Relaxed point defects in OsTa2W6Nb (P4/mmm)

Each is one defect in a periodic cell, named by the atoms that it adds and removes. Nearby atoms may have rearranged, and its site needn't be the most stable one. Unless it was free, the lattice is the bulk crystal's, which may come from another functional.

One W vacancy (Nb9Os9Ta18W53), relaxed in r2SCAN:
89
Lattice="9.5621 0 0 0 9.5621 0 0 0 16.0239" pbc="T T T"
Os 0 0 0.009
Os 3.187 0 0.005
Os 6.375 0 0.005
Os 0 3.187 0.005
Os 3.182 3.182 0.007
Os 6.38 3.182 0.007
Os 0 6.375 0.005
Os 3.182 6.38 0.007
Os 6.38 6.38 0.007
Ta 1.557 1.557 1.648
Ta 4.781 1.592 1.612
Ta 8.005 1.557 1.648
Ta 1.592 4.781 1.612
Ta 4.781 4.781 1.607
Ta 7.97 4.781 1.612
Ta 1.557 8.005 1.648
Ta 4.781 7.97 1.612
Ta 8.005 8.005 1.648
W 3.174 0 3.236
W 6.389 0 3.236
W 0 3.174 3.236
W 3.181 3.181 3.224
W 6.381 3.181 3.224
W 0 6.389 3.236
W 3.181 6.381 3.224
W 6.381 6.381 3.224
W 1.584 1.584 4.779
W 4.781 1.597 4.795
W 7.978 1.584 4.779
W 1.597 4.781 4.795
W 4.781 4.781 4.781
W 7.965 4.781 4.795
W 1.584 7.978 4.779
W 4.781 7.965 4.795
W 7.978 7.978 4.779
W 0 0 6.324
W 3.182 0 6.368
W 6.38 0 6.368
W 0 3.182 6.368
W 3.183 3.183 6.369
W 6.38 3.183 6.369
W 0 6.38 6.368
W 3.183 6.38 6.369
W 6.38 6.38 6.369
Nb 1.594 1.594 8.007
Nb 4.781 1.592 8.004
Nb 7.968 1.594 8.007
Nb 1.592 4.781 8.004
Nb 4.781 4.781 8.003
Nb 7.97 4.781 8.004
Nb 1.594 7.968 8.007
Nb 4.781 7.97 8.004
Nb 7.968 7.968 8.007
W 0 0 9.633
W 3.186 0 9.643
W 6.376 0 9.643
W 0 3.186 9.643
W 3.191 3.191 9.645
W 6.371 3.191 9.645
W 0 6.376 9.643
W 3.191 6.371 9.645
W 6.371 6.371 9.645
W 1.594 1.594 11.225
W 4.781 1.595 11.225
W 7.968 1.594 11.225
W 1.595 4.781 11.225
W 4.781 4.781 11.221
W 7.968 4.781 11.225
W 1.594 7.968 11.225
W 4.781 7.968 11.225
W 7.968 7.968 11.225
W 0 0 12.79
W 3.186 0 12.795
W 6.376 0 12.795
W 0 3.186 12.795
W 3.188 3.188 12.799
W 6.374 3.188 12.799
W 0 6.376 12.795
W 3.188 6.374 12.799
W 6.374 6.374 12.799
Ta 1.595 1.595 14.42
Ta 4.781 1.592 14.425
Ta 7.967 1.595 14.42
Ta 1.592 4.781 14.425
Ta 4.781 4.781 14.416
Ta 7.971 4.781 14.425
Ta 1.595 7.967 14.42
Ta 4.781 7.971 14.425
Ta 7.967 7.967 14.42
